Relaxed surfaces of La2ZnO4 (Pnma)

Miller indices refer to the conventional cell with roughly a = 11.4 Å, b = 3.9 Å, c = 11.1 Å. A slab's termination, or an adsorbate's site, needn't be the most stable one. Unless it was free, the lattice is the bulk crystal's, which may come from another functional.

A (010) slab (24 La, 48 O and 12 Zn atoms), relaxed in r2SCAN:
84
Lattice="11.0442 0 0 0 11.3891 0 0 0 27.1447" pbc="T T F"
O 4.4 0.358 7.922
Zn 9.707 2.175 7.877
O 8.079 3.16 7.886
O 8.913 0.429 8.032
La 2.198 1.094 8.042
La 6.641 1.264 8.03
O 0.439 2.655 8.029
La 1.03 4.337 9.744
La 7.79 4.523 9.714
Zn 1.339 9.129 9.736
O 1.878 11.025 9.723
O 2.706 2.383 9.783
O 5.943 2.743 9.782
Zn 4.273 3.517 9.841
O 3.002 8.354 9.783
La 4.454 10.187 9.819
O 6.718 11.15 9.795
O 3.389 5.12 9.895
O 9.909 5.275 9.851
O 10.628 8.708 9.899
La 9.044 10.411 9.868
La 3.392 6.804 11.505
La 10.032 6.997 11.518
Zn 9.786 2.237 11.636
O 0.449 2.918 11.623
O 8.167 3.184 11.615
O 1.157 5.932 11.623
O 7.434 6.112 11.556
O 4.318 0.206 11.676
O 9.233 0.433 11.729
Zn 6.823 7.895 11.682
O 5.141 8.635 11.68
O 8.389 8.948 11.707
La 2.085 1.078 11.761
La 6.542 1.286 11.761
O 5.931 2.817 13.546
La 1.052 4.425 13.529
La 7.639 4.614 13.514
O 3.598 5.289 13.528
O 9.848 5.503 13.53
O 2.635 2.493 13.583
Zn 4.224 3.511 13.559
O 2.887 8.188 13.561
O 10.635 8.512 13.599
Zn 1.298 9.205 13.586
La 4.47 10.119 13.615
La 8.927 10.308 13.631
O 1.924 10.984 13.617
O 6.719 11.197 13.615
O 8.177 3.253 15.438
O 7.333 6.127 15.416
La 3.437 6.772 15.384
La 10.025 6.98 15.384
O 4.365 0.237 15.522
Zn 9.743 2.201 15.463
O 0.381 2.941 15.465
O 1.205 5.901 15.469
Zn 6.781 7.932 15.509
O 5.073 8.612 15.522
O 8.4 8.879 15.53
O 9.133 0.417 15.589
La 2.13 1.109 15.64
La 6.534 1.302 15.627
O 5.939 3.013 17.246
La 1.068 4.492 17.326
La 7.522 4.717 17.277
O 9.849 5.455 17.35
Zn 1.249 9.212 17.303
O 2.133 10.814 17.25
O 6.658 10.97 17.293
O 2.52 2.659 17.361
Zn 4.183 3.434 17.409
O 3.644 5.331 17.422
O 2.816 8.077 17.362
O 10.623 8.438 17.362
La 4.492 10.032 17.401
La 8.777 10.217 17.431
O 7.653 6.123 19.113
La 3.324 6.789 19.103
La 9.926 6.959 19.115
O 5.083 8.35 19.116
O 1.122 6.052 19.222
Zn 6.859 7.87 19.268
O 8.488 8.854 19.258

A (100) slab (8 La, 16 O and 4 Zn atoms), relaxed in r2SCAN:
28
Lattice="3.8349 0 0 0 11.0442 0 0 0 28.4046" pbc="T T F"
Zn 0.959 6.731 8.843
O 0.959 4.975 8.854
O 0.959 8.495 8.985
La 2.876 4.273 10.192
La 2.876 9.03 10.347
O 2.876 2.073 10.968
O 2.876 6.816 11.04
O 0.959 4.322 11.735
O 0.959 9.317 11.777
La 0.959 2.022 12.399
La 0.959 6.535 12.652
Zn 0.959 9.72 13.651
O 2.876 2.553 13.896
O 2.876 5.909 14.08
O 0.959 0.387 14.324
O 0.959 8.075 14.509
Zn 2.876 4.198 14.754
La 2.876 1.013 15.753
La 2.876 7.544 16.005
O 2.876 3.795 16.627
O 2.876 9.844 16.67
O 0.959 1.294 17.365
O 0.959 7.596 17.437
La 0.959 3.508 18.058
La 0.959 9.795 18.212
O 2.876 2.973 19.419
Zn 2.876 1.209 19.561
O 2.876 10.497 19.551

A (210) slab (48 La, 96 O and 24 Zn atoms), relaxed in r2SCAN with the first 56 atoms held:
168
Lattice="11.0442 0 0 0 13.7309 0 0 0 33.5153" pbc="T T F"
O 2.869 3.054 14.182
O 2.653 9.919 14.182
O 10.638 3.303 14.35
O 5.929 10.169 14.35
O 1.179 0.071 14.485
O 4.343 6.937 14.485
O 7.435 0.224 14.588
O 9.131 7.09 14.588
Zn 1.283 3.907 14.756
Zn 4.239 10.772 14.756
La 3.385 0.822 14.99
La 2.137 7.687 14.99
La 10.016 0.971 15.091
La 6.55 7.837 15.091
La 4.494 4.63 15.244
La 1.028 11.496 15.244
La 8.907 4.78 15.344
La 7.659 11.646 15.344
Zn 6.805 1.695 15.578
Zn 9.761 8.56 15.578
O 1.913 5.377 15.746
O 3.609 12.243 15.746
O 6.701 5.53 15.85
O 9.865 12.396 15.85
O 5.116 2.298 15.985
O 0.406 9.164 15.985
O 8.391 2.548 16.153
O 8.176 9.413 16.153
O 2.869 0.912 17.363
O 2.653 7.777 17.363
O 10.638 1.161 17.531
O 5.929 8.027 17.531
O 4.343 4.795 17.666
O 1.179 11.66 17.666
O 9.131 4.948 17.769
O 7.435 11.813 17.769
Zn 1.283 1.765 17.937
Zn 4.239 8.63 17.937
La 2.137 5.545 18.171
La 3.385 12.41 18.171
La 6.55 5.694 18.272
La 10.016 12.56 18.272
La 4.494 2.488 18.424
La 1.028 9.354 18.424
La 8.907 2.638 18.525
La 7.659 9.503 18.525
Zn 9.761 6.418 18.759
Zn 6.805 13.284 18.759
O 1.913 3.235 18.927
O 3.609 10.101 18.927
O 6.701 3.388 19.03
O 9.865 10.254 19.03
O 5.116 0.156 19.166
O 0.406 7.022 19.166
O 8.391 0.406 19.334
O 8.176 7.271 19.334
O 2.579 0.482 7.965
O 2.943 7.348 7.965
O 5.967 0.734 8.257
O 1.13 4.374 8.3
O 10.599 7.599 8.257
O 4.393 11.239 8.3
Zn 4.219 1.276 8.391
O 7.691 4.466 8.407
Zn 1.303 8.141 8.391
O 8.875 11.332 8.407
La 3.26 5.178 8.681
La 2.263 12.043 8.681
La 10.022 5.307 8.796
La 6.544 12.172 8.796
La 1.093 2.1 8.947
La 4.429 8.965 8.947
La 7.625 2.23 9.083
La 8.941 9.095 9.083
Zn 6.815 5.878 9.248
Zn 9.751 12.744 9.248
O 3.612 2.841 9.374
O 1.91 9.706 9.374
O 9.894 2.88 9.489
O 6.673 9.745 9.489
O 5.14 6.525 9.662
O 0.382 13.391 9.662
O 8.222 0.004 9.866
O 8.344 6.869 9.866
O 2.85 5.21 10.997
O 2.672 12.076 10.997
O 10.617 5.426 11.151
O 5.949 12.292 11.151
O 1.209 2.215 11.293
O 4.313 9.08 11.293
O 7.414 2.382 11.412
O 9.152 9.248 11.412
Zn 1.255 6.065 11.561
Zn 4.267 12.931 11.561
La 3.428 2.959 11.792
La 2.095 9.824 11.792
La 10.022 3.101 11.903
La 6.544 9.967 11.903
La 4.502 6.766 12.052
La 1.02 13.631 12.052
La 7.669 0.053 12.165
La 8.897 6.919 12.165
Zn 6.808 3.87 12.401
Zn 9.758 10.735 12.401
O 3.647 0.659 12.562
O 1.875 7.524 12.562
O 9.872 0.816 12.679
O 6.695 7.682 12.679
O 5.112 4.448 12.801
O 0.41 11.314 12.801
O 8.403 4.682 12.974
O 8.164 11.547 12.974
O 2.642 5.643 20.541
O 2.881 12.509 20.541
O 5.932 5.876 20.714
O 10.634 12.742 20.714
O 4.35 2.643 20.837
O 1.172 9.509 20.837
O 9.169 2.801 20.954
O 7.397 9.666 20.954
Zn 4.236 6.455 21.115
Zn 1.286 13.321 21.115
La 2.147 3.406 21.35
La 3.375 10.272 21.35
La 6.542 3.559 21.463
La 10.024 10.424 21.463
La 4.5 0.358 21.612
La 1.022 7.224 21.612
La 8.95 0.501 21.723
La 7.617 7.366 21.723
Zn 9.789 4.26 21.955
Zn 6.777 11.125 21.955
O 1.892 1.077 22.103
O 3.63 7.943 22.103
O 6.731 1.244 22.223
O 9.835 8.11 22.223
O 0.427 4.899 22.365
O 5.095 11.764 22.365
O 8.194 5.115 22.518
O 8.372 11.98 22.518
O 2.7 3.456 23.649
O 2.822 10.321 23.649
O 5.904 3.8 23.854
O 10.662 10.665 23.854
O 4.372 0.58 24.026
O 1.151 7.445 24.026
O 9.134 0.619 24.141
O 7.432 7.484 24.141
Zn 4.229 4.447 24.267
Zn 1.293 11.312 24.267
La 2.103 1.23 24.432
La 3.419 8.095 24.432
La 6.615 1.36 24.568
La 9.951 8.225 24.568
La 1.022 5.018 24.72
La 4.5 11.883 24.72
La 7.785 5.147 24.834
La 8.782 12.013 24.834
Zn 9.742 2.184 25.125
O 3.353 5.859 25.108
Zn 6.825 9.049 25.125
O 2.169 12.724 25.108
O 9.915 5.951 25.215
O 6.652 12.816 25.215
O 0.445 2.726 25.258
O 5.077 9.591 25.258
O 8.101 2.977 25.551
O 8.465 9.842 25.551
